Relaxed structures: F-43m GaP(110) on Fd-3m La2Zr2O7(110)

4 cells of GaP(110) on 1 of La2Zr2O7(110), with [1-10] along [1-10]; the film is strained by −0.8% and −0.8% in the plane and +0.6% along its normal. The learned potential PET-MAD placed the film on the substrate, for up to three pairs of terminations. DFT then relaxed up to 6 Å on each side of the interface, with the rest of the substrate held and the rest of the film rigid, and the same atoms of each slab alone.

The interface (40 Ga, 20 La, 70 O, 40 P and 20 Zr atoms), relaxed in r2SCAN+rVV10:
190
Lattice="7.6252 0 0 0 10.7837 0 0 0 53.76" pbc="T T F"
O 1.7 8.136 7.422
O 5.925 8.134 7.428
Zr 0 9.255 7.748
La 3.809 9.623 7.651
O 1.493 0.008 7.975
O 6.132 0.007 7.974
O 3.814 0.68 9.296
La 1.927 6.744 9.428
La 5.697 6.744 9.422
O 0 2.134 9.516
O 3.813 5.228 9.505
O 3.81 8.34 9.461
Zr 1.81 1.202 9.591
Zr 5.815 1.199 9.59
O 0 5.549 9.574
O 0.003 8.571 9.581
O 2.254 2.711 10.967
O 5.368 2.712 10.963
O 1.597 10.747 11.113
O 6.027 10.748 11.115
Zr 3.811 4.118 11.274
La 7.624 4.053 11.268
La 3.812 9.314 11.503
Zr 0 9.361 11.494
O 2.242 5.39 11.778
O 5.381 5.387 11.783
O 1.597 8.108 11.756
O 6.028 8.105 11.751
O 3.813 0 13.313
La 1.906 1.348 13.313
La 5.719 1.348 13.313
O 0 2.696 13.313
O 3.813 3.158 13.313
O 0 5.854 13.313
Zr 1.906 6.74 13.313
Zr 5.719 6.74 13.313
O 3.813 7.626 13.313
O 0 10.322 13.313
O 2.233 5.392 14.893
O 5.392 5.392 14.893
O 1.579 8.088 14.893
O 6.046 8.088 14.893
La 0 4.044 15.219
Zr 3.813 4.044 15.219
Zr 0 9.436 15.219
La 3.813 9.436 15.219
O 1.579 0 15.546
O 6.046 0 15.546
O 2.233 2.696 15.546
O 5.392 2.696 15.546
O 3.813 0.462 17.126
Zr 1.906 1.348 17.126
Zr 5.719 1.348 17.126
O 0 2.234 17.126
O 3.813 4.93 17.126
O 0 5.392 17.126
La 1.906 6.74 17.126
La 5.719 6.74 17.126
O 3.813 8.088 17.126
O 0 8.55 17.126
O 1.579 0 18.705
O 6.046 0 18.705
O 2.233 2.696 18.705
O 5.392 2.696 18.705
La 0 4.044 19.032
Zr 3.813 4.044 19.032
Zr 0 9.436 19.032
La 3.813 9.436 19.032
O 2.233 5.392 19.359
O 5.392 5.392 19.359
O 1.579 8.088 19.359
O 6.046 8.088 19.359
O 3.813 0 20.938
La 1.906 1.348 20.938
La 5.719 1.348 20.938
O 0 2.696 20.938
O 3.813 3.158 20.938
O 0 5.854 20.938
Zr 1.906 6.74 20.938
Zr 5.719 6.74 20.938
O 3.813 7.626 20.938
O 0 10.322 20.938
O 2.246 5.413 22.494
O 5.386 5.424 22.508
O 1.573 8.113 22.496
O 6.042 8.095 22.528
La 3.79 9.288 22.757
Zr 7.623 9.361 22.815
La 0.012 4.093 22.923
Zr 3.81 4.12 22.932
O 1.623 10.765 23.124
O 5.999 10.766 23.119
O 2.22 2.742 23.189
O 5.41 2.745 23.183
Zr 1.821 1.282 24.603
Zr 5.802 1.286 24.592
O 0.001 2.191 24.745
O 3.816 5.16 24.732
O 0.009 5.563 24.658
La 5.684 6.676 24.832
O 3.798 8.221 24.791
O 0.005 8.567 24.776
O 3.813 0.877 24.97
La 1.958 6.644 24.966
O 1.536 10.725 26.091
O 6.089 10.725 26.081
Zr 7.621 9.446 26.578
La 3.819 9.73 26.588
O 1.705 8.245 27.102
O 5.916 8.256 27.098
P 3.802 5.987 28.51
P 7.62 5.856 28.588
P 7.616 0.66 28.747
Ga 5.765 7.25 28.725
Ga 1.846 7.256 28.746
P 3.802 0.845 28.842
Ga 1.832 1.881 29.329
Ga 5.773 1.88 29.329
Ga 3.803 4.921 30.587
P 1.891 8.791 30.631
P 5.714 8.782 30.624
Ga 7.616 4.919 30.69
Ga 3.806 10.141 30.729
P 1.89 3.562 30.84
P 5.716 3.562 30.838
Ga 7.612 10.147 30.758
P 3.803 6.162 32.628
Ga 1.906 7.536 32.64
Ga 5.698 7.537 32.639
P 3.803 0.738 32.651
P 7.614 0.76 32.659
Ga 1.907 2.114 32.702
Ga 5.698 2.116 32.701
P 7.615 6.194 32.667
P 1.895 3.477 34.593
P 5.708 3.477 34.593
Ga 3.8 4.834 34.592
Ga 7.613 4.834 34.592
P 1.895 8.868 34.593
P 5.708 8.868 34.593
Ga 3.8 10.226 34.592
Ga 7.613 10.226 34.592
P 3.801 0.781 36.525
P 7.614 0.781 36.525
Ga 1.894 2.138 36.525
Ga 5.707 2.138 36.525
P 3.801 6.173 36.525
P 7.614 6.173 36.525
Ga 1.894 7.53 36.525
Ga 5.707 7.53 36.525
P 1.895 3.477 38.457
P 5.708 3.477 38.457
Ga 3.8 4.834 38.457
Ga 7.613 4.834 38.457
P 1.895 8.868 38.457
P 5.708 8.868 38.457
Ga 3.8 10.226 38.457
Ga 7.613 10.226 38.457
P 3.801 0.781 40.39
P 7.614 0.781 40.39
Ga 1.894 2.138 40.389
Ga 5.707 2.138 40.389
P 3.801 6.173 40.39
P 7.614 6.173 40.39
Ga 1.894 7.53 40.389
Ga 5.707 7.53 40.389
P 1.897 3.454 42.335
P 5.71 3.454 42.335
Ga 3.804 4.817 42.293
Ga 7.616 4.817 42.293
P 1.897 8.846 42.335
P 5.71 8.846 42.335
Ga 3.804 10.209 42.293
Ga 7.616 10.209 42.293
P 3.806 0.777 44.229
P 7.619 0.777 44.229
P 3.806 6.169 44.229
P 7.619 6.169 44.229
Ga 1.901 2.137 44.322
Ga 5.714 2.137 44.322
Ga 1.901 7.529 44.322
Ga 5.714 7.529 44.322
Ga 3.802 4.45 45.783
Ga 7.615 4.45 45.783
Ga 3.802 9.842 45.783
Ga 7.615 9.842 45.783
P 1.897 3.311 46.389
P 5.71 3.311 46.389
P 1.897 8.703 46.389
P 5.71 8.703 46.389

The strained slab of F-43m GaP(110) alone (40 Ga and 40 P atoms), relaxed in r2SCAN+rVV10:
80
Lattice="7.6252 0 0 0 10.7837 0 0 0 32" pbc="T T F"
P 3.785 0.638 7.103
P 7.598 0.638 7.103
P 3.785 6.029 7.103
P 7.598 6.029 7.103
Ga 1.879 1.778 7.71
Ga 5.692 1.777 7.71
Ga 1.879 7.169 7.71
Ga 5.692 7.169 7.711
Ga 3.791 4.855 9.169
Ga 7.603 4.855 9.169
Ga 3.791 10.247 9.169
Ga 7.603 10.247 9.169
P 1.883 3.496 9.262
P 5.696 3.496 9.262
P 1.883 8.888 9.262
P 5.696 8.888 9.262
P 3.79 0.78 11.156
P 7.603 0.78 11.156
Ga 1.886 2.143 11.195
Ga 5.698 2.143 11.195
P 3.79 6.171 11.156
P 7.603 6.171 11.156
Ga 1.886 7.535 11.195
Ga 5.698 7.535 11.196
P 1.885 3.496 13.101
P 5.698 3.496 13.101
Ga 3.79 4.854 13.1
Ga 7.603 4.854 13.1
P 1.885 8.888 13.101
P 5.698 8.888 13.101
Ga 3.79 10.246 13.1
Ga 7.603 10.246 13.1
P 3.791 0.801 15.033
P 7.604 0.801 15.033
Ga 1.884 2.158 15.032
Ga 5.697 2.158 15.032
P 3.791 6.192 15.033
P 7.604 6.192 15.033
Ga 1.884 7.55 15.032
Ga 5.697 7.55 15.032
P 1.885 3.496 16.965
P 5.698 3.496 16.965
Ga 3.79 4.854 16.964
Ga 7.603 4.854 16.964
P 1.885 8.888 16.965
P 5.698 8.888 16.965
Ga 3.79 10.246 16.964
Ga 7.603 10.246 16.964
P 3.791 0.801 18.897
P 7.604 0.801 18.897
Ga 1.884 2.158 18.897
Ga 5.697 2.158 18.897
P 3.791 6.192 18.897
P 7.604 6.192 18.897
Ga 1.884 7.55 18.897
Ga 5.697 7.55 18.897
P 1.887 3.474 20.843
P 5.7 3.474 20.843
Ga 3.794 4.837 20.801
Ga 7.607 4.837 20.801
P 1.887 8.866 20.843
P 5.7 8.866 20.843
Ga 3.794 10.228 20.801
Ga 7.607 10.228 20.801
P 3.797 0.797 22.736
P 7.609 0.797 22.736
P 3.797 6.189 22.736
P 7.609 6.189 22.736
Ga 1.891 2.157 22.83
Ga 5.704 2.157 22.83
Ga 1.891 7.549 22.83
Ga 5.704 7.549 22.83
Ga 3.793 4.47 24.29
Ga 7.605 4.47 24.29
Ga 3.793 9.862 24.29
Ga 7.605 9.862 24.29
P 1.887 3.331 24.897
P 5.7 3.331 24.897
P 1.887 8.723 24.897
P 5.7 8.723 24.897
